Relaxed structures: Pnma YAlO3(100) on R-3 MgTiO3(10-14)

1 cell of YAlO3(100) on 1 of MgTiO3(10-14), with [001] along [1-210]; the film is strained by +0.9% and −2.4% in the plane and +0.7% along its normal. The learned potential PET-MAD placed the film on the substrate, for up to three pairs of terminations. DFT then relaxed up to 6 Å on each side of the interface, with the rest of the substrate held and the rest of the film rigid, and the same atoms of each slab alone.

The interface (14 Al, 14 Mg, 84 O, 14 Ti and 14 Y atoms), relaxed in r2SCAN+rVV10:
140
Lattice="5.0446 0 0 0 7.4233 0 0 0 50.4" pbc="T T F"
O 1.511 0.132 6.526
O 4.233 1.174 7.175
O 0.624 4.9 7.2
Ti 0.158 6.671 7.502
Mg 0.089 2.909 7.644
Ti 2.603 0.723 7.823
Mg 2.415 4.56 8.088
O 3.389 6.304 8.14
O 1.931 2.525 8.198
O 1.003 7.198 9.024
O 4.057 3.638 9.168
O 3.237 0.958 9.9
O 1.683 4.57 9.97
Ti 2.542 2.631 10.21
Mg 2.542 6.423 10.216
Mg 0.012 0.454 10.661
Ti 0.001 4.191 10.664
O 0.852 2.289 10.927
O 4.348 5.884 10.988
O 3.515 3.225 11.699
O 1.538 7.025 11.881
O 4.203 0.549 12.629
O 0.697 4.377 12.616
Mg 0 2.377 12.931
Ti 0 6.082 12.94
Ti 2.522 0.181 13.361
Mg 2.522 3.886 13.37
O 1.826 1.886 13.685
O 3.364 5.715 13.672
O 0.984 6.661 14.42
O 4.061 3.03 14.589
O 3.219 0.382 15.324
O 1.681 3.977 15.337
Ti 2.522 2.087 15.648
Mg 2.522 5.805 15.639
Ti 0 3.61 16.069
Mg 0 7.314 16.078
O 0.842 1.719 16.38
O 4.348 5.314 16.393
O 3.506 2.666 17.128
O 1.538 6.458 17.297
O 0.697 3.81 18.032
O 4.203 7.405 18.045
Mg 0 1.81 18.348
Ti 0 5.515 18.356
Mg 2.522 3.319 18.786
Ti 2.522 7.038 18.777
O 1.826 1.319 19.102
O 3.364 5.147 19.089
O 0.978 6.094 19.829
O 4.066 2.47 20.009
O 3.208 7.235 20.727
O 1.676 3.397 20.789
Ti 2.508 1.504 21.052
Mg 2.494 5.239 21.096
Ti 5.024 3.033 21.487
Mg 5.036 6.73 21.501
O 0.848 1.157 21.789
O 4.336 4.716 21.805
O 3.534 2.056 22.526
O 1.464 5.866 22.724
O 4.147 6.862 23.413
O 0.613 3.219 23.624
Mg 0.008 1.191 23.743
Ti 4.956 4.972 23.793
Mg 2.518 2.684 24.099
Ti 2.471 6.566 24.205
O 1.795 0.791 24.438
O 3.248 4.565 24.355
O 0.832 5.687 25.29
O 3.31 2.428 25.915
O 3.259 6.536 25.993
Y 2.365 4.504 26.642
O 0.168 0.776 26.776
Al 4.849 6.353 26.898
Y 2.348 0.778 27.146
Al 4.716 2.529 27.075
O 4.506 4.421 27.086
O 1.287 2.898 27.931
O 1.295 6.023 27.99
O 3.836 6.617 28.531
O 3.792 2.268 28.582
Y 4.915 4.496 29.299
O 1.885 0.75 29.472
Al 2.29 2.587 29.606
Al 2.309 6.331 29.575
O 2.691 4.454 29.678
Y 4.748 0.724 29.92
O 0.796 2.928 30.68
O 0.817 6.001 30.697
O 3.312 2.283 31.196
O 3.328 6.631 31.178
Y 2.223 4.458 31.968
O 0.194 0.746 32.159
Al 4.825 2.602 32.272
Al 4.825 6.314 32.272
O 4.412 4.458 32.385
Y 2.383 0.746 32.575
O 1.277 2.93 33.368
O 1.276 5.985 33.371
O 3.798 2.274 33.847
O 3.799 6.642 33.848
Y 4.905 4.458 34.642
O 1.889 0.746 34.832
Al 2.303 2.602 34.946
Al 2.302 6.314 34.945
O 2.716 4.458 35.059
Y 4.745 0.746 35.249
O 0.806 2.93 36.042
O 0.808 5.985 36.045
O 3.329 2.274 36.521
O 3.329 6.642 36.521
Y 2.223 4.458 37.315
O 0.194 0.746 37.506
Al 4.825 2.602 37.619
Al 4.825 6.314 37.619
O 4.412 4.458 37.732
Y 2.383 0.746 37.923
O 1.277 2.93 38.715
O 1.276 5.985 38.718
O 3.79 2.272 39.194
O 3.79 6.643 39.195
Y 4.897 4.458 39.966
O 1.895 0.746 40.219
Al 2.307 2.618 40.315
Al 2.307 6.297 40.314
O 2.716 4.458 40.436
Y 4.697 0.746 40.629
O 0.776 2.905 41.315
O 0.779 6.008 41.317
O 3.335 2.294 41.925
O 3.336 6.62 41.926
Y 2.234 4.46 42.794
Al 4.926 2.692 42.876
Al 4.927 6.224 42.877
O 5.01 0.746 42.99
O 4.414 4.458 43.148
Y 2.189 0.748 43.296
O 1.387 2.72 43.896
O 1.388 6.197 43.898

The strained slab of Pnma YAlO3(100) alone (14 Al, 42 O and 14 Y atoms), relaxed in r2SCAN+rVV10:
70
Lattice="5.0446 0 0 0 7.4233 0 0 0 32" pbc="T T F"
O 3.217 2.483 7.058
O 3.217 6.421 7.058
Y 2.411 4.452 7.652
O 0.182 0.74 7.797
O 4.643 4.452 7.954
Y 2.361 0.741 8.145
Al 4.715 2.504 8.073
Al 4.715 6.399 8.074
O 1.266 2.897 9.013
O 1.266 6.006 9.014
O 3.825 2.295 9.633
O 3.825 6.608 9.633
Y 4.949 4.452 10.312
O 1.891 0.74 10.508
Al 2.295 2.578 10.634
Al 2.295 6.325 10.634
O 2.704 4.452 10.708
Y 4.753 0.74 10.987
O 0.807 2.921 11.737
O 0.808 5.981 11.737
O 3.319 2.275 12.241
O 3.319 6.628 12.241
Y 2.225 4.451 13.019
O 0.196 0.74 13.21
Al 4.827 2.596 13.323
Al 4.827 6.307 13.323
O 4.414 4.452 13.436
Y 2.385 0.74 13.627
O 1.279 2.924 14.419
O 1.278 5.979 14.422
O 3.801 2.268 14.899
O 3.801 6.635 14.899
Y 4.907 4.452 15.693
O 1.892 0.74 15.883
Al 2.305 2.595 15.997
Al 2.305 6.307 15.996
O 2.719 4.451 16.11
Y 4.747 0.74 16.3
O 0.808 2.923 17.093
O 0.81 5.979 17.096
O 3.331 2.267 17.573
O 3.331 6.636 17.572
Y 2.225 4.451 18.366
O 0.196 0.74 18.557
Al 4.827 2.596 18.67
Al 4.827 6.307 18.67
O 4.414 4.452 18.783
Y 2.385 0.74 18.974
O 1.279 2.924 19.767
O 1.278 5.979 19.769
O 3.792 2.265 20.246
O 3.793 6.637 20.246
Y 4.899 4.452 21.017
O 1.897 0.74 21.27
Al 2.31 2.612 21.366
Al 2.309 6.291 21.365
O 2.718 4.451 21.488
Y 4.699 0.74 21.68
O 0.779 2.899 22.366
O 0.781 6.002 22.369
O 3.337 2.288 22.976
O 3.338 6.614 22.977
Y 2.236 4.454 23.845
Al 4.929 2.685 23.927
Al 4.929 6.218 23.928
O 5.012 0.74 24.041
O 4.417 4.452 24.199
Y 2.192 0.741 24.348
O 1.39 2.714 24.947
O 1.39 6.191 24.949
